Relaxed structures: Fm-3m CaO(100) on R-3m RbHoSe2(11-20)

10 cells of CaO(100) on 2 of RbHoSe2(11-20), with [010] along [2-201]; the film is strained by +3.9% and −4.3% in the plane and +0.4% along its normal. The learned potential PET-MAD placed the film on the substrate, for up to three pairs of terminations. DFT then relaxed up to 6 Å on each side of the interface, with the rest of the substrate held and the rest of the film rigid, and the same atoms of each slab alone.

The interface (80 Ca, 18 Ho, 80 O, 18 Rb and 36 Se atoms), relaxed in r2SCAN+rVV10:
232
Lattice="-4.8222 7.8986 0 -9.6445 -7.8986 0 0 0 50.4" pbc="T T F"
Rb -9.642 -7.897 6.83
Rb -7.231 0.002 6.83
Se -7.059 -5.413 7.083
Se -9.811 -2.488 7.081
Se -4.648 2.485 7.083
Se -7.4 5.41 7.081
Ho -12.052 -3.947 7.579
Ho -4.819 -3.947 7.579
Ho -8.437 -3.95 9.114
Rb -10.847 -0.002 9.147
Rb -3.614 -0.002 9.147
Ho -6.026 3.949 9.114
Se -10.786 -5.602 9.333
Se -6.09 -2.296 9.331
Se -8.375 2.296 9.333
Se -3.679 5.603 9.331
Se -7.227 -5.491 11.36
Ho -4.822 -3.948 11.446
Se -9.649 -2.409 11.361
Rb -14.463 -0.002 11.426
Rb -7.23 -0.002 11.426
Se -4.816 2.407 11.36
Ho -2.411 3.95 11.446
Se -7.238 5.49 11.361
Se -10.85 -5.501 13.489
Ho -8.439 -3.949 13.489
Se -6.028 -2.397 13.489
Rb -10.85 0 13.489
Rb -3.617 0 13.489
Se -8.439 2.397 13.489
Ho -6.028 3.949 13.489
Se -3.617 5.501 13.489
Se -7.233 -5.501 15.577
Ho -4.822 -3.949 15.577
Se -9.645 -2.397 15.577
Rb -7.233 0 15.577
Rb 0 0 15.577
Se -4.822 2.397 15.577
Ho -2.411 3.949 15.577
Se -7.233 5.501 15.577
Se -10.85 -5.501 17.665
Ho -8.439 -3.949 17.665
Se -6.028 -2.397 17.665
Rb -10.85 0 17.665
Rb -3.617 0 17.665
Se -8.439 2.397 17.665
Ho -6.028 3.949 17.665
Se -3.617 5.501 17.665
Ho -12.045 -3.957 19.735
Ho -4.833 -3.943 19.735
Se -4.811 2.415 19.708
Se -7.245 5.483 19.708
Se -7.239 -5.471 19.783
Se -9.639 -2.43 19.784
Rb -14.438 -0.04 19.751
Rb -7.261 0.039 19.754
Rb -3.615 -0.002 21.715
Ho -6.028 3.948 21.844
Se -10.786 -5.616 21.881
Se -6.093 -2.285 21.882
Rb -10.852 -0.002 21.87
Se -8.468 2.468 21.903
Se -3.59 5.429 21.903
Ho -8.439 -3.951 21.981
Se -4.863 2.248 23.73
Se -7.193 5.646 23.731
Se -7.016 -5.453 23.923
Ho -4.766 -3.681 23.86
Se -9.863 -2.448 23.922
Rb -14.309 -0.062 23.86
Rb -7.399 0.06 23.861
Ho -2.468 3.679 23.859
O -4.746 -3.311 26.046
O -2.482 3.308 26.045
Ca -4.906 1.946 26.59
Ca -7.138 5.951 26.591
Ca -6.845 -4.416 26.67
Ca -10.022 -3.486 26.667
Ca -5.791 -1.224 26.803
Ca -9.225 -0.452 26.805
Ca -12.466 0.45 26.804
O -7.006 0.748 26.762
Ca -1.433 1.222 26.803
Ca -8.182 2.725 26.814
Ca -3.862 5.172 26.816
O -5.039 7.148 26.762
O -9.001 -5.553 26.93
O -7.868 -2.347 26.929
O -3.609 0 26.874
O -10.288 1.566 26.949
O -6.021 3.949 26.934
O -11.401 -1.567 26.95
O -5.753 -1.21 29.144
Ca -3.611 -0.001 29.14
O -1.47 1.208 29.145
Ca -8.92 -5.512 29.184
O -6.696 -4.326 29.189
O -10.171 -3.574 29.189
Ca -7.947 -2.388 29.184
O -2.446 -1.996 29.166
Ca -11.324 -1.577 29.195
O -9.135 -0.402 29.198
O -12.555 0.4 29.198
Ca -6.983 0.777 29.154
Ca -10.365 1.575 29.195
O -4.776 1.993 29.167
O -8.195 2.778 29.153
Ca -6.022 3.948 29.166
O -3.849 5.118 29.153
Ca -5.061 7.12 29.154
Ca -4.572 -3.17 29.264
Ca -2.65 3.168 29.265
O -8.916 -5.53 31.575
Ca -6.746 -4.345 31.575
Ca -10.121 -3.555 31.575
O -4.576 -3.16 31.575
O -7.951 -2.371 31.575
O -11.327 -1.581 31.575
Ca -5.781 -1.186 31.575
Ca -9.157 -0.396 31.575
O -3.611 -0.001 31.575
Ca -12.532 0.394 31.575
O -6.987 0.789 31.575
Ca -1.441 1.184 31.575
O -10.362 1.579 31.575
Ca -4.817 1.974 31.575
Ca -8.192 2.763 31.575
O -2.647 3.158 31.575
O -6.022 3.948 31.575
Ca -3.852 5.133 31.575
Ca -7.228 5.923 31.575
O -5.058 7.108 31.575
Ca -8.916 -5.53 33.981
O -6.746 -4.345 33.981
O -10.121 -3.555 33.981
Ca -4.576 -3.16 33.981
Ca -7.951 -2.371 33.981
Ca -11.327 -1.581 33.981
O -5.781 -1.186 33.981
O -9.157 -0.396 33.981
Ca -3.611 -0.001 33.981
O -12.532 0.394 33.981
Ca -6.987 0.789 33.981
O -1.441 1.184 33.981
Ca -10.362 1.579 33.981
O -4.817 1.974 33.981
O -8.192 2.763 33.981
Ca -2.647 3.158 33.981
Ca -6.022 3.948 33.981
O -3.852 5.133 33.981
O -7.228 5.923 33.981
Ca -5.058 7.108 33.981
O -8.916 -5.53 36.386
Ca -6.746 -4.345 36.386
Ca -10.121 -3.555 36.386
O -4.576 -3.16 36.386
O -7.951 -2.371 36.386
O -11.327 -1.581 36.386
Ca -5.781 -1.186 36.386
Ca -9.157 -0.396 36.386
O -3.611 -0.001 36.386
Ca -12.532 0.394 36.386
O -6.987 0.789 36.386
Ca -1.441 1.184 36.386
O -10.362 1.579 36.386
Ca -4.817 1.974 36.386
Ca -8.192 2.763 36.386
O -2.647 3.158 36.386
O -6.022 3.948 36.386
Ca -3.852 5.133 36.386
Ca -7.228 5.923 36.386
O -5.058 7.108 36.386
Ca -8.916 -5.53 38.792
O -6.746 -4.345 38.792
O -10.121 -3.555 38.792
Ca -4.576 -3.16 38.792
Ca -7.951 -2.371 38.792
Ca -11.327 -1.581 38.792
O -5.781 -1.186 38.792
O -9.157 -0.396 38.792
Ca -3.611 -0.001 38.792
O -12.532 0.394 38.792
Ca -6.987 0.789 38.792
O -1.441 1.184 38.792
Ca -10.362 1.579 38.792
O -4.817 1.974 38.792
O -8.192 2.763 38.792
Ca -2.647 3.158 38.792
Ca -6.022 3.948 38.792
O -3.852 5.133 38.792
O -7.228 5.923 38.792
Ca -5.058 7.108 38.792
O -8.919 -5.531 41.175
Ca -6.743 -4.344 41.186
Ca -10.119 -3.554 41.186
O -4.579 -3.162 41.175
O -7.954 -2.372 41.175
O -11.33 -1.582 41.175
Ca -5.779 -1.184 41.186
Ca -9.154 -0.395 41.186
O -3.614 -0.002 41.175
Ca -12.53 0.395 41.186
O -6.99 0.788 41.175
Ca -1.439 1.185 41.186
O -10.366 1.577 41.175
Ca -4.814 1.975 41.186
Ca -8.19 2.765 41.186
O -2.65 3.157 41.175
O -6.025 3.947 41.175
Ca -3.85 5.135 41.186
Ca -7.225 5.924 41.186
O -5.061 7.106 41.175
O -6.747 -4.348 43.521
O -10.123 -3.558 43.521
O -5.783 -1.188 43.521
O -9.158 -0.399 43.521
O -12.534 0.391 43.521
O -1.443 1.181 43.521
O -4.818 1.971 43.521
O -8.194 2.761 43.521
O -3.854 5.131 43.521
O -7.229 5.92 43.521
Ca -8.916 -5.532 43.556
Ca -4.575 -3.162 43.556
Ca -7.951 -2.373 43.556
Ca -11.327 -1.583 43.556
Ca -3.611 -0.003 43.556
Ca -6.987 0.787 43.556
Ca -10.362 1.577 43.556
Ca -2.647 3.156 43.556
Ca -6.022 3.946 43.556
Ca -5.058 7.106 43.556

The strained slab of Fm-3m CaO(100) alone (80 Ca and 80 O atoms), relaxed in r2SCAN+rVV10:
160
Lattice="-4.8222 7.8986 0 -9.6445 -7.8986 0 0 0 30.24" pbc="T T F"
O -8.914 -5.531 6.78
Ca -6.744 -4.346 6.758
Ca -10.119 -3.556 6.758
O -4.574 -3.161 6.78
O -7.95 -2.371 6.78
O -11.325 -1.582 6.78
Ca -5.779 -1.186 6.758
Ca -9.155 -0.397 6.758
O -3.61 -0.002 6.78
Ca -12.531 0.393 6.758
O -6.986 0.788 6.78
Ca -1.439 1.183 6.758
O -10.361 1.578 6.78
Ca -4.815 1.973 6.758
Ca -8.191 2.763 6.758
O -2.646 3.158 6.78
O -6.021 3.947 6.78
Ca -3.851 5.133 6.758
Ca -7.226 5.922 6.758
O -5.057 7.107 6.78
Ca -8.914 -5.53 9.122
O -6.744 -4.346 9.112
O -10.119 -3.556 9.112
Ca -4.574 -3.161 9.122
Ca -7.95 -2.371 9.122
Ca -11.325 -1.581 9.122
O -5.779 -1.186 9.112
O -9.155 -0.396 9.112
Ca -3.61 -0.001 9.122
O -12.531 0.394 9.112
Ca -6.985 0.789 9.122
O -1.439 1.183 9.112
Ca -10.361 1.578 9.122
O -4.815 1.973 9.112
O -8.191 2.763 9.112
Ca -2.645 3.158 9.122
Ca -6.021 3.948 9.122
O -3.85 5.133 9.112
O -7.226 5.923 9.112
Ca -5.056 7.107 9.122
O -8.914 -5.53 11.513
Ca -6.744 -4.345 11.513
Ca -10.119 -3.555 11.513
O -4.574 -3.16 11.513
O -7.949 -2.37 11.513
O -11.325 -1.581 11.513
Ca -5.779 -1.186 11.513
Ca -9.155 -0.396 11.513
O -3.609 -0.001 11.513
Ca -12.53 0.394 11.513
O -6.985 0.789 11.513
Ca -1.439 1.184 11.513
O -10.36 1.579 11.513
Ca -4.815 1.974 11.513
Ca -8.19 2.764 11.513
O -2.645 3.159 11.513
O -6.02 3.948 11.513
Ca -3.85 5.133 11.513
Ca -7.226 5.923 11.513
O -5.056 7.108 11.513
Ca -8.914 -5.53 13.918
O -6.744 -4.345 13.918
O -10.119 -3.555 13.918
Ca -4.574 -3.16 13.918
Ca -7.949 -2.37 13.918
Ca -11.325 -1.581 13.918
O -5.779 -1.186 13.918
O -9.155 -0.396 13.918
Ca -3.609 -0.001 13.918
O -12.53 0.394 13.918
Ca -6.985 0.789 13.918
O -1.439 1.184 13.918
Ca -10.36 1.579 13.918
O -4.815 1.974 13.918
O -8.19 2.764 13.918
Ca -2.645 3.159 13.918
Ca -6.02 3.948 13.918
O -3.85 5.133 13.918
O -7.226 5.923 13.918
Ca -5.056 7.108 13.918
O -8.914 -5.53 16.324
Ca -6.744 -4.345 16.324
Ca -10.119 -3.555 16.324
O -4.574 -3.16 16.324
O -7.949 -2.37 16.324
O -11.325 -1.581 16.324
Ca -5.779 -1.186 16.324
Ca -9.155 -0.396 16.324
O -3.609 -0.001 16.324
Ca -12.53 0.394 16.324
O -6.985 0.789 16.324
Ca -1.439 1.184 16.324
O -10.36 1.579 16.324
Ca -4.815 1.974 16.324
Ca -8.19 2.764 16.324
O -2.645 3.159 16.324
O -6.02 3.948 16.324
Ca -3.85 5.133 16.324
Ca -7.226 5.923 16.324
O -5.056 7.108 16.324
Ca -8.914 -5.53 18.729
O -6.744 -4.345 18.729
O -10.119 -3.555 18.729
Ca -4.574 -3.16 18.729
Ca -7.949 -2.37 18.729
Ca -11.325 -1.581 18.729
O -5.779 -1.186 18.729
O -9.155 -0.396 18.729
Ca -3.609 -0.001 18.729
O -12.53 0.394 18.729
Ca -6.985 0.789 18.729
O -1.439 1.184 18.729
Ca -10.36 1.579 18.729
O -4.815 1.974 18.729
O -8.19 2.764 18.729
Ca -2.645 3.159 18.729
Ca -6.02 3.948 18.729
O -3.85 5.133 18.729
O -7.226 5.923 18.729
Ca -5.056 7.108 18.729
O -8.917 -5.531 21.112
Ca -6.741 -4.344 21.123
Ca -10.117 -3.554 21.123
O -4.577 -3.162 21.112
O -7.952 -2.372 21.112
O -11.328 -1.582 21.112
Ca -5.777 -1.184 21.123
Ca -9.152 -0.394 21.123
O -3.612 -0.002 21.112
Ca -12.528 0.395 21.123
O -6.988 0.788 21.112
Ca -1.437 1.185 21.123
O -10.364 1.578 21.112
Ca -4.812 1.975 21.123
Ca -8.188 2.765 21.123
O -2.648 3.157 21.112
O -6.024 3.947 21.112
Ca -3.848 5.135 21.123
Ca -7.223 5.925 21.123
O -5.059 7.107 21.112
Ca -8.914 -5.532 23.494
O -6.745 -4.348 23.458
O -10.121 -3.558 23.458
Ca -4.574 -3.162 23.494
Ca -7.949 -2.372 23.494
Ca -11.325 -1.582 23.494
O -5.781 -1.188 23.458
O -9.156 -0.398 23.458
Ca -3.609 -0.003 23.494
O -12.532 0.392 23.458
Ca -6.985 0.787 23.494
O -1.441 1.181 23.458
Ca -10.36 1.577 23.494
O -4.816 1.971 23.458
O -8.192 2.761 23.458
Ca -2.645 3.157 23.494
Ca -6.02 3.947 23.494
O -3.852 5.131 23.458
O -7.227 5.92 23.458
Ca -5.056 7.106 23.494
